Relaxed crystal structures

Bi2MgO6 (P-31m), relaxed in HSE06:
{"group": "P-31m", "cell": {"a": 5.589, "c": 5.548}, "sites": [["Mg", "1a", 0, 0, 0], ["Bi", "2c", "1/3", "2/3", 0], ["O", "6k", 0.3381, 0, 0.1818]]}

LiBiO3 (Pnna), relaxed in HSE06:
{"group": "Pnna", "cell": {"a": 5.407, "b": 5.024, "c": 8.908}, "sites": [["Li", "4c", 0.25, 0, 0.3078], ["Bi", "4c", 0.25, 0, 0.9045], ["O", "4d", 0.5776, 0.25, 0.25], ["O", "8e", 0.0782, 0.2109, 0.0835]]}
